Relaxed structures from a DFT study of Al(CH3)Br adsorbed on Mo(110)

They can include metastable forms and reference structures, such as a clean host or a free molecule. Learned potentials proposed many of the starting structures, and made any amorphous part.

A slab (AlBrCH3Mo64), relaxed in rev-vdW-DF2 with the first 32 atoms held:
70
Lattice="10.9074 0 0 -3.6358 10.2836 0 0 0 25" pbc="T T F"
Mo 0 0 6
Mo 2.727 0 6
Mo 5.454 0 6
Mo 8.181 0 6
Mo -0.909 2.571 6
Mo 1.818 2.571 6
Mo 4.545 2.571 6
Mo 7.272 2.571 6
Mo -1.818 5.142 6
Mo 0.909 5.142 6
Mo 3.636 5.142 6
Mo 6.363 5.142 6
Mo -2.727 7.713 6
Mo 0 7.713 6
Mo 2.727 7.713 6
Mo 5.454 7.713 6
Mo 0.909 1.285 8.226
Mo 3.636 1.285 8.226
Mo 6.363 1.285 8.226
Mo 9.089 1.285 8.226
Mo 0 3.856 8.226
Mo 2.727 3.856 8.226
Mo 5.454 3.856 8.226
Mo 8.181 3.856 8.226
Mo -0.909 6.427 8.226
Mo 1.818 6.427 8.226
Mo 4.545 6.427 8.226
Mo 7.272 6.427 8.226
Mo -1.818 8.998 8.226
Mo 0.909 8.998 8.226
Mo 3.636 8.998 8.226
Mo 6.363 8.998 8.226
Mo -0.901 2.586 10.434
Mo 2.72 7.698 10.436
Mo 2.727 0.001 10.467
Mo 5.437 0.005 10.471
Mo 1.828 2.571 10.468
Mo 4.554 2.579 10.461
Mo 7.267 2.577 10.462
Mo 0.91 5.144 10.459
Mo 3.641 5.138 10.465
Mo 6.364 5.142 10.465
Mo 9.086 5.147 10.467
Mo -0.011 7.718 10.474
Mo 5.46 7.705 10.462
Mo 8.162 7.713 10.464
Mo -3.629 10.277 10.464
Mo 4.542 10.282 10.45
Mo 0.863 1.313 12.6
Mo 3.604 1.274 12.644
Mo 6.393 1.28 12.646
Mo 9.103 1.318 12.587
Mo 2.722 3.838 12.608
Mo 5.444 3.846 12.609
Mo -0.009 3.854 12.596
Mo 8.155 3.871 12.61
Mo -0.888 6.41 12.598
Mo 1.814 6.43 12.593
Mo 4.567 6.42 12.603
Mo 7.279 6.444 12.611
Mo -1.825 9.041 12.646
Mo 0.928 8.98 12.627
Mo 3.611 8.963 12.579
Mo 6.368 9.021 12.661
C -0.279 9.854 14.352
Al 4.545 10.268 14.652
H 3.409 0.624 14.753
H -1.256 9.458 14.755
H 0.507 9.302 14.925
Br 8.095 0.022 16.929

A slab (AlBrCH3Mo64), relaxed in rev-vdW-DF2 with the first 32 atoms held:
70
Lattice="10.9074 0 0 -3.6358 10.2836 0 0 0 25" pbc="T T F"
Mo 0 0 6
Mo 2.727 0 6
Mo 5.454 0 6
Mo 8.181 0 6
Mo -0.909 2.571 6
Mo 1.818 2.571 6
Mo 4.545 2.571 6
Mo 7.272 2.571 6
Mo -1.818 5.142 6
Mo 0.909 5.142 6
Mo 3.636 5.142 6
Mo 6.363 5.142 6
Mo -2.727 7.713 6
Mo 0 7.713 6
Mo 2.727 7.713 6
Mo 5.454 7.713 6
Mo 0.909 1.285 8.226
Mo 3.636 1.285 8.226
Mo 6.363 1.285 8.226
Mo 9.089 1.285 8.226
Mo 0 3.856 8.226
Mo 2.727 3.856 8.226
Mo 5.454 3.856 8.226
Mo 8.181 3.856 8.226
Mo -0.909 6.427 8.226
Mo 1.818 6.427 8.226
Mo 4.545 6.427 8.226
Mo 7.272 6.427 8.226
Mo -1.818 8.998 8.226
Mo 0.909 8.998 8.226
Mo 3.636 8.998 8.226
Mo 6.363 8.998 8.226
Mo 4.557 2.577 10.448
Mo 0.913 5.158 10.444
Mo 3.645 5.159 10.437
Mo 4.527 10.276 10.445
Mo 5.453 0.001 10.459
Mo 10.896 0.004 10.472
Mo -0.904 2.572 10.479
Mo 1.801 2.564 10.473
Mo 7.273 2.567 10.463
Mo -1.813 5.136 10.472
Mo 6.369 5.139 10.461
Mo 0.003 7.709 10.459
Mo 2.725 7.716 10.465
Mo 5.461 7.718 10.465
Mo 8.18 7.711 10.458
Mo -0.914 10.279 10.454
Mo 3.654 1.244 12.618
Mo 6.362 1.282 12.611
Mo 9.051 1.297 12.616
Mo 5.449 3.829 12.623
Mo 2.736 3.922 12.562
Mo 8.111 3.897 12.61
Mo -0.908 6.41 12.602
Mo 1.804 6.431 12.623
Mo 4.534 6.424 12.588
Mo 7.268 6.427 12.613
Mo -1.814 8.989 12.603
Mo 0.908 8.987 12.607
Mo 3.642 8.993 12.599
Mo 6.365 8.988 12.591
Mo 0.967 1.231 12.672
Mo -0.012 3.883 12.664
Br -0.489 2.153 14.75
Al 2.598 2.491 14.761
C 2.524 2.573 16.72
H 2.151 1.629 17.146
H 3.534 2.755 17.119
H 1.872 3.392 17.059

A slab (AlBrCH3Mo64), relaxed in rev-vdW-DF2 with the first 32 atoms held:
70
Lattice="10.9074 0 0 -3.6358 10.2836 0 0 0 25" pbc="T T F"
Mo 0 0 6
Mo 2.727 0 6
Mo 5.454 0 6
Mo 8.181 0 6
Mo -0.909 2.571 6
Mo 1.818 2.571 6
Mo 4.545 2.571 6
Mo 7.272 2.571 6
Mo -1.818 5.142 6
Mo 0.909 5.142 6
Mo 3.636 5.142 6
Mo 6.363 5.142 6
Mo -2.727 7.713 6
Mo 0 7.713 6
Mo 2.727 7.713 6
Mo 5.454 7.713 6
Mo 0.909 1.285 8.226
Mo 3.636 1.285 8.226
Mo 6.363 1.285 8.226
Mo 9.089 1.285 8.226
Mo 0 3.856 8.226
Mo 2.727 3.856 8.226
Mo 5.454 3.856 8.226
Mo 8.181 3.856 8.226
Mo -0.909 6.427 8.226
Mo 1.818 6.427 8.226
Mo 4.545 6.427 8.226
Mo 7.272 6.427 8.226
Mo -1.818 8.998 8.226
Mo 0.909 8.998 8.226
Mo 3.636 8.998 8.226
Mo 6.363 8.998 8.226
Mo -0.899 2.586 10.439
Mo 0.006 0.002 10.461
Mo 2.729 0.001 10.456
Mo 1.822 2.57 10.461
Mo 4.548 2.567 10.464
Mo 7.27 2.572 10.466
Mo 0.915 5.149 10.465
Mo 3.639 5.135 10.461
Mo 6.363 5.144 10.459
Mo 9.087 5.145 10.462
Mo -0.007 7.715 10.463
Mo 2.728 7.711 10.463
Mo 5.446 7.717 10.467
Mo 8.175 7.716 10.464
Mo 1.825 10.279 10.47
Mo 4.545 10.282 10.459
Mo 0.923 1.269 12.602
Mo 3.641 1.294 12.604
Mo 6.384 1.306 12.612
Mo 9.1 1.323 12.592
Mo -0.007 3.849 12.589
Mo 2.727 3.849 12.601
Mo 5.455 3.859 12.603
Mo 8.167 3.868 12.61
Mo -0.912 6.423 12.601
Mo 1.806 6.407 12.581
Mo 4.554 6.401 12.592
Mo 7.272 6.432 12.604
Mo -1.826 8.997 12.604
Mo 0.866 9.002 12.58
Mo 6.363 9.012 12.62
Mo 3.624 8.96 12.708
H 2.557 8.301 14.673
Al 4.738 10.241 14.754
C 3.241 8.956 15.261
H 2.578 9.633 15.824
H 3.756 8.275 15.958
Br 9.268 0.769 16.702

A slab (AlBrCH3Mo64), relaxed in rev-vdW-DF2 with the first 32 atoms held:
70
Lattice="10.9074 0 0 -3.6358 10.2836 0 0 0 25" pbc="T T F"
Mo 0 0 6
Mo 2.727 0 6
Mo 5.454 0 6
Mo 8.181 0 6
Mo -0.909 2.571 6
Mo 1.818 2.571 6
Mo 4.545 2.571 6
Mo 7.272 2.571 6
Mo -1.818 5.142 6
Mo 0.909 5.142 6
Mo 3.636 5.142 6
Mo 6.363 5.142 6
Mo -2.727 7.713 6
Mo 0 7.713 6
Mo 2.727 7.713 6
Mo 5.454 7.713 6
Mo 0.909 1.285 8.226
Mo 3.636 1.285 8.226
Mo 6.363 1.285 8.226
Mo 9.089 1.285 8.226
Mo 0 3.856 8.226
Mo 2.727 3.856 8.226
Mo 5.454 3.856 8.226
Mo 8.181 3.856 8.226
Mo -0.909 6.427 8.226
Mo 1.818 6.427 8.226
Mo 4.545 6.427 8.226
Mo 7.272 6.427 8.226
Mo -1.818 8.998 8.226
Mo 0.909 8.998 8.226
Mo 3.636 8.998 8.226
Mo 6.363 8.998 8.226
Mo -0.891 2.588 10.433
Mo 2.717 7.691 10.433
Mo 2.724 0 10.464
Mo 8.163 0.013 10.463
Mo 1.823 2.57 10.46
Mo 4.567 2.555 10.484
Mo 7.273 2.574 10.465
Mo 0.909 5.142 10.457
Mo 3.638 5.138 10.46
Mo 6.362 5.144 10.464
Mo 9.086 5.143 10.466
Mo -0.002 7.716 10.466
Mo 5.456 7.714 10.464
Mo 8.173 7.718 10.474
Mo 1.816 10.282 10.465
Mo 7.271 10.281 10.464
Mo 9.127 1.331 12.55
Mo 0.919 1.275 12.614
Mo 3.621 1.274 12.585
Mo -0.002 3.85 12.591
Mo 2.716 3.864 12.602
Mo 5.46 3.874 12.584
Mo 8.182 3.871 12.604
Mo -0.896 6.419 12.607
Mo 1.824 6.431 12.591
Mo 4.558 6.422 12.614
Mo 7.264 6.439 12.601
Mo 3.605 8.948 12.55
Mo -1.831 9.002 12.601
Mo 0.896 8.992 12.604
Mo 6.336 9.017 12.661
Mo 6.372 1.279 12.802
Al 8.027 0.11 14.697
H 5.57 1.847 14.739
C 6.387 1.266 15.253
H 5.851 0.541 15.885
H 6.892 2.013 15.886
Br 5.346 9.718 16.67

A slab (AlBrCH3Mo64), relaxed in rev-vdW-DF2 with the first 32 atoms held:
70
Lattice="10.9074 0 0 -3.6358 10.2836 0 0 0 25" pbc="T T F"
Mo 0 0 6
Mo 2.727 0 6
Mo 5.454 0 6
Mo 8.181 0 6
Mo -0.909 2.571 6
Mo 1.818 2.571 6
Mo 4.545 2.571 6
Mo 7.272 2.571 6
Mo -1.818 5.142 6
Mo 0.909 5.142 6
Mo 3.636 5.142 6
Mo 6.363 5.142 6
Mo -2.727 7.713 6
Mo 0 7.713 6
Mo 2.727 7.713 6
Mo 5.454 7.713 6
Mo 0.909 1.285 8.226
Mo 3.636 1.285 8.226
Mo 6.363 1.285 8.226
Mo 9.089 1.285 8.226
Mo 0 3.856 8.226
Mo 2.727 3.856 8.226
Mo 5.454 3.856 8.226
Mo 8.181 3.856 8.226
Mo -0.909 6.427 8.226
Mo 1.818 6.427 8.226
Mo 4.545 6.427 8.226
Mo 7.272 6.427 8.226
Mo -1.818 8.998 8.226
Mo 0.909 8.998 8.226
Mo 3.636 8.998 8.226
Mo 6.363 8.998 8.226
Mo 8.192 0.006 10.448
Mo 4.549 2.587 10.444
Mo 7.281 2.588 10.437
Mo 8.163 7.706 10.445
Mo 2.732 0.001 10.479
Mo -0.903 2.568 10.461
Mo 1.823 2.565 10.472
Mo -1.811 5.147 10.465
Mo 0.908 5.14 10.458
Mo 3.639 5.138 10.459
Mo 6.361 5.145 10.465
Mo -0.011 7.716 10.472
Mo 2.722 7.708 10.454
Mo 5.452 7.714 10.459
Mo -3.635 10.279 10.463
Mo 1.801 10.277 10.473
Mo 0.84 1.327 12.61
Mo 9.085 1.258 12.624
Mo 6.372 1.352 12.561
Mo 2.728 3.839 12.602
Mo -0.004 3.856 12.613
Mo 5.441 3.861 12.622
Mo 8.169 3.853 12.589
Mo -0.907 6.417 12.591
Mo 1.821 6.418 12.603
Mo 4.544 6.416 12.607
Mo 7.278 6.422 12.599
Mo -1.856 9.01 12.616
Mo 3.653 8.956 12.619
Mo 6.361 8.994 12.611
Mo 3.624 1.311 12.664
Mo 0.967 8.943 12.671
Br -0.488 9.864 14.75
Al 2.596 10.204 14.761
C 6.151 0.014 16.719
H 7.152 0.245 17.116
H 5.463 0.806 17.051
H 2.184 9.343 17.153

A slab (AlBrCH3Mo64), relaxed in rev-vdW-DF2 with the first 32 atoms held:
70
Lattice="10.9074 0 0 -3.6358 10.2836 0 0 0 25" pbc="T T F"
Mo 0 0 6
Mo 2.727 0 6
Mo 5.454 0 6
Mo 8.181 0 6
Mo -0.909 2.571 6
Mo 1.818 2.571 6
Mo 4.545 2.571 6
Mo 7.272 2.571 6
Mo -1.818 5.142 6
Mo 0.909 5.142 6
Mo 3.636 5.142 6
Mo 6.363 5.142 6
Mo -2.727 7.713 6
Mo 0 7.713 6
Mo 2.727 7.713 6
Mo 5.454 7.713 6
Mo 0.909 1.285 8.226
Mo 3.636 1.285 8.226
Mo 6.363 1.285 8.226
Mo 9.089 1.285 8.226
Mo 0 3.856 8.226
Mo 2.727 3.856 8.226
Mo 5.454 3.856 8.226
Mo 8.181 3.856 8.226
Mo -0.909 6.427 8.226
Mo 1.818 6.427 8.226
Mo 4.545 6.427 8.226
Mo 7.272 6.427 8.226
Mo -1.818 8.998 8.226
Mo 0.909 8.998 8.226
Mo 3.636 8.998 8.226
Mo 6.363 8.998 8.226
Mo 5.471 0.007 10.445
Mo 6.353 5.125 10.437
Mo 9.086 5.125 10.444
Mo 5.442 7.707 10.448
Mo 0.005 0.005 10.454
Mo 1.819 2.573 10.458
Mo 4.538 2.566 10.465
Mo 7.274 2.567 10.465
Mo 9.995 2.575 10.459
Mo 0.904 5.148 10.472
Mo 3.629 5.145 10.461
Mo -2.71 7.719 10.473
Mo -0.005 7.712 10.479
Mo 2.726 7.717 10.463
Mo -0.898 10.28 10.472
Mo 4.546 10.282 10.459
Mo 0.906 1.294 12.603
Mo 3.634 1.296 12.591
Mo 6.357 1.291 12.599
Mo 9.09 1.297 12.607
Mo -0.001 3.874 12.602
Mo 2.73 3.857 12.613
Mo 5.465 3.86 12.589
Mo 8.194 3.852 12.622
Mo 1.887 6.386 12.61
Mo 7.262 6.361 12.561
Mo 4.55 6.455 12.624
Mo 0.947 8.987 12.616
Mo 3.637 9.002 12.611
Mo 6.345 9.04 12.619
Mo -0.897 6.401 12.664
Mo -1.876 9.053 12.671
Al 7.404 7.792 14.76
Br -0.421 8.131 14.75
C 7.484 7.7 16.718
H 8.124 6.87 17.051
H 6.473 7.532 17.12
H -3.034 8.636 17.148
